Relaxed point defects in YbCo2Si2 (I4/mmm)

Each is one defect in a periodic cell, named by the atoms that it adds and removes. Nearby atoms may have rearranged, and its site needn't be the most stable one. Unless it was free, the lattice is the bulk crystal's, which may come from another functional.

One Yb vacancy (Co24Si24Yb11, net moment 3.5 μB), relaxed in r2SCAN:
59
Lattice="0 0 9.7077 -7.6647 7.6647 0 -1.9162 -9.5809 -4.8538" pbc="T T T"
Co -1.918 -7.668 -2.404
Co -3.832 -5.755 -2.435
Co -5.755 -3.832 -2.435
Co -1.915 -3.823 -2.419
Co -7.668 -1.918 -2.404
Co -3.823 -1.915 -2.419
Si -1.916 -5.745 -1.263
Si -5.745 -1.916 -1.263
Si -1.884 -1.884 -1.251
Si -5.751 1.914 -1.26
Yb -3.819 -3.819 0
Yb -7.658 0.007 0
Yb -3.82 0 0
Yb -7.665 3.844 0
Yb -3.832 3.832 0
Si -1.916 -5.745 1.263
Si -5.745 -1.916 1.263
Si -1.884 -1.884 1.251
Si -5.751 1.914 1.26
Si -1.887 1.887 1.251
Si -5.777 5.777 1.251
Co -1.918 -7.668 2.404
Co -3.832 -5.755 2.435
Co -5.755 -3.832 2.435
Co -1.915 -3.823 2.419
Co -7.668 -1.918 2.404
Co -3.823 -1.915 2.419
Co -5.758 -0.001 2.435
Co -7.666 1.907 2.435
Co -3.826 1.916 2.419
Co -5.749 3.839 2.419
Co -1.912 0.002 2.45
Co -7.663 5.752 2.45
Si -3.83 -3.83 3.594
Si -7.697 -0.032 3.603
Si -3.836 -0.001 3.591
Si 0 0 3.606
Si -7.665 3.829 3.591
Si -3.832 3.832 3.591
Yb -1.916 -5.761 4.854
Yb -5.761 -1.916 4.854
Yb -1.923 -1.923 4.854
Yb -5.762 1.903 4.854
Yb -1.923 1.923 4.854
Yb -5.741 5.741 4.854
Si -3.83 -3.83 6.114
Si -7.697 -0.032 6.105
Si -3.836 -0.001 6.117
Si 0 0 6.102
Si -7.665 3.829 6.117
Si -3.832 3.832 6.117
Co -5.758 -0.001 7.273
Co -1.912 0.002 7.257
Co -7.666 1.907 7.273
Co -3.826 1.916 7.289
Co -5.749 3.839 7.289
Co -7.663 5.752 7.257
Si -1.887 1.887 8.457
Si -5.777 5.777 8.457

One Co vacancy (Co23Si24Yb12, net moment 3.7 μB), relaxed in r2SCAN:
59
Lattice="0 0 9.7077 -7.6647 7.6647 0 -1.9162 -9.5809 -4.8538" pbc="T T T"
Yb -5.731 -5.762 -4.835
Si -3.721 -7.669 -3.432
Co -3.876 -5.705 -2.427
Co -5.749 -3.832 -2.427
Co -7.621 -1.96 -2.427
Co -5.756 0.003 -2.417
Si -1.921 -9.47 -1.422
Si -1.912 -5.86 -1.422
Si -1.908 -1.917 -1.265
Si -5.731 -1.921 -1.247
Si -5.725 1.93 -1.249
Yb -3.819 -3.85 -0.019
Yb -7.678 -3.814 -0.019
Yb -7.665 0 -0.027
Yb -3.817 0.011 0.023
Yb 0 0 0.027
Yb -7.676 3.817 -0.023
Si -1.917 -9.557 1.229
Si -1.915 -5.772 1.229
Si -1.93 -1.94 1.249
Si -5.744 5.731 1.247
Si -5.743 -5.747 1.258
Si -5.754 -1.918 1.258
Si -5.748 1.908 1.265
Co -1.916 -7.665 2.427
Co -3.822 -5.759 2.427
Co -1.92 -3.852 2.413
Co -5.749 -3.832 2.427
Co -7.675 -1.905 2.427
Co -3.852 -1.935 2.427
Co -1.97 -0.054 2.427
Co -5.768 -0.003 2.44
Co -7.674 1.907 2.427
Co -3.825 1.913 2.437
Co -5.755 3.826 2.427
Co -7.668 5.756 2.417
Si -3.808 -7.666 3.625
Si -7.663 -3.826 3.595
Si -3.834 -3.838 3.595
Si -7.689 0.001 3.625
Si -3.856 -0.014 3.605
Si -7.673 3.833 3.589
Si -3.85 3.837 3.607
Yb -1.905 -1.901 4.831
Yb -1.916 1.916 4.827
Yb -1.916 -5.748 4.88
Yb -5.766 -1.903 4.873
Yb -5.763 1.905 4.877
Si -3.837 -3.815 6.1
Si -3.833 0.008 6.119
Si -7.651 3.856 6.102
Si -7.776 0.005 6.276
Co -1.913 -3.839 7.271
Co -3.826 -1.91 7.281
Co -1.907 0.009 7.281
Co -3.812 1.92 7.294
Co -7.611 1.97 7.281
Co -5.729 3.852 7.281
Co -7.661 5.768 7.267

One Si vacancy (Co24Si23Yb12, net moment 4.1 μB), relaxed in r2SCAN:
59
Lattice="0 0 9.7077 -7.6647 7.6647 0 -1.9162 -9.5809 -4.8538" pbc="T T T"
Co -1.916 -7.721 -2.424
Co -3.842 -5.746 -2.412
Co -5.746 -3.842 -2.412
Co -1.91 -3.832 -2.415
Co -7.721 -1.916 -2.424
Co -3.832 -1.91 -2.415
Si -1.912 -5.778 -1.277
Si -5.778 -1.912 -1.277
Si -1.92 -1.92 -1.233
Si -5.742 1.923 -1.239
Yb -3.831 -3.831 0.008
Yb -7.697 -0.033 -0.023
Yb -3.827 -0.003 0.037
Yb 0 0 0.025
Yb -7.667 3.838 0.037
Yb -3.832 3.832 0.022
Si -1.921 -5.754 1.26
Si -5.754 -1.921 1.26
Si -1.916 -1.916 1.303
Si -5.753 1.911 1.272
Si -1.914 1.914 1.298
Si -5.751 5.751 1.298
Co -3.834 -5.755 2.438
Co -5.755 -3.834 2.438
Co -1.933 -3.845 2.438
Co -3.845 -1.933 2.438
Co -5.748 -0.006 2.439
Co -1.86 0 2.43
Co -7.671 1.916 2.439
Co -3.835 1.926 2.442
Co -5.739 3.829 2.442
Co -7.665 5.805 2.43
Co -1.915 -7.656 2.457
Co -7.656 -1.915 2.457
Si -3.839 -3.839 3.615
Si -7.661 0.004 3.621
Si -3.803 -0.004 3.577
Si -3.832 3.832 3.622
Si -7.668 3.862 3.577
Yb -1.884 -1.884 4.831
Yb -1.881 1.881 4.831
Yb -5.784 5.784 4.831
Yb -1.913 -5.754 4.89
Yb -5.754 -1.913 4.89
Yb -5.75 1.914 4.862
Si -3.827 -3.827 6.126
Si -3.826 0.005 6.114
Si -7.66 3.838 6.114
Si -3.832 3.832 6.119
Si -7.665 0 6.157
Si 0 0 6.19
Co -5.736 0.017 7.292
Co -1.925 -0.001 7.311
Co -7.648 1.929 7.292
Co -3.826 1.918 7.292
Co -5.747 3.839 7.292
Co -7.666 5.74 7.311
Si -1.92 1.92 8.473
Si -5.745 5.745 8.473
